Relaxed crystal structures

BaSrGaSbO6 (F-43m), relaxed in HSE06:
{"group": "F-43m", "cell": {"a": 7.958}, "sites": [["Sr", "4c", 0.25, 0.25, 0.25], ["Ba", "4d", 0.75, 0.75, 0.75], ["Ga", "4a", 0, 0, 0], ["Sb", "4b", 0.5, 0.5, 0.5], ["O", "24f", 0.2513, 0, 0]]}

Sr2PbSnO6 (P21/c), relaxed in HSE06:
{"group": "P2_1/n", "cell": {"a": 5.78, "b": 5.852, "c": 8.2, "beta": 90.08}, "sites": [["Sr", "4e", 0.9912, 0.0395, 0.2501], ["Sn", "2b", 0.5, 0, 0], ["Pb", "2c", 0, 0.5, 0], ["O", "4e", 0.0818, 0.4746, 0.2558], ["O", "4e", 0.7019, 0.2849, 0.044], ["O", "4e", 0.7861, 0.796, 0.0423]]}

SrPbO3 (R-3), relaxed in HSE06:
{"group": "R-3", "cell": {"a": 5.804, "c": 16.218}, "sites": [["Sr", "6c", 0, 0, 0.3646], ["Pb", "6c", 0, 0, 0.1537], ["O", "18f", 0.3131, 0.0426, 0.242]]}

SrCaPb2O6 (R3), relaxed in HSE06:
{"group": "R3", "cell": {"a": 5.749, "c": 15.734}, "sites": [["Sr", "3a", 0, 0, 0.365], ["Ca", "3a", 0, 0, 0.6379], ["Pb", "3a", 0, 0, 0.1503], ["Pb", "3a", 0, 0, 0.847], ["O", "9b", 0.3108, 0.0185, 0.2399], ["O", "9b", 0.6903, 0.9493, 0.7525]]}

SrPb2CdO6 (R3), relaxed in r2SCAN:
{"group": "R3", "cell": {"a": 5.761, "c": 15.563}, "sites": [["Sr", "3a", 0, 0, 0.365], ["Cd", "3a", 0, 0, 0.6355], ["Pb", "3a", 0, 0, 0.1486], ["Pb", "3a", 0, 0, 0.8475], ["O", "9b", 0.309, 0.011, 0.2409], ["O", "9b", 0.6927, 0.9484, 0.7508]]}

SrCaSn2O6 (R3), relaxed in r2SCAN:
{"group": "R3", "cell": {"a": 5.562, "c": 15.669}, "sites": [["Sr", "3a", 0, 0, 0.364], ["Ca", "3a", 0, 0, 0.6332], ["Sn", "3a", 0, 0, 0.1513], ["Sn", "3a", 0, 0, 0.8388], ["O", "9b", 0.3166, 0.0283, 0.2342], ["O", "9b", 0.6836, 0.9357, 0.7516]]}

SrCaSn2O6 (R-3), relaxed in r2SCAN:
{"group": "R-3", "cell": {"a": 5.56, "c": 31.451}, "sites": [["Sr", "6c", 0, 0, 0.0675], ["Ca", "6c", 0, 0, 0.4325], ["Sn", "6c", 0, 0, 0.1721], ["Sn", "6c", 0, 0, 0.3284], ["O", "18f", 0.317, 0.0342, 0.1302], ["O", "18f", 0.6837, 0.9416, 0.3714]]}

SrCaSn2O6 (R-3), relaxed in HSE06:
{"group": "R-3", "cell": {"a": 5.548, "c": 31.494}, "sites": [["Sr", "6c", 0, 0, 0.0676], ["Ca", "6c", 0, 0, 0.4326], ["Sn", "6c", 0, 0, 0.172], ["Sn", "6c", 0, 0, 0.3285], ["O", "18f", 0.3174, 0.0346, 0.1304], ["O", "18f", 0.6836, 0.9432, 0.371]]}
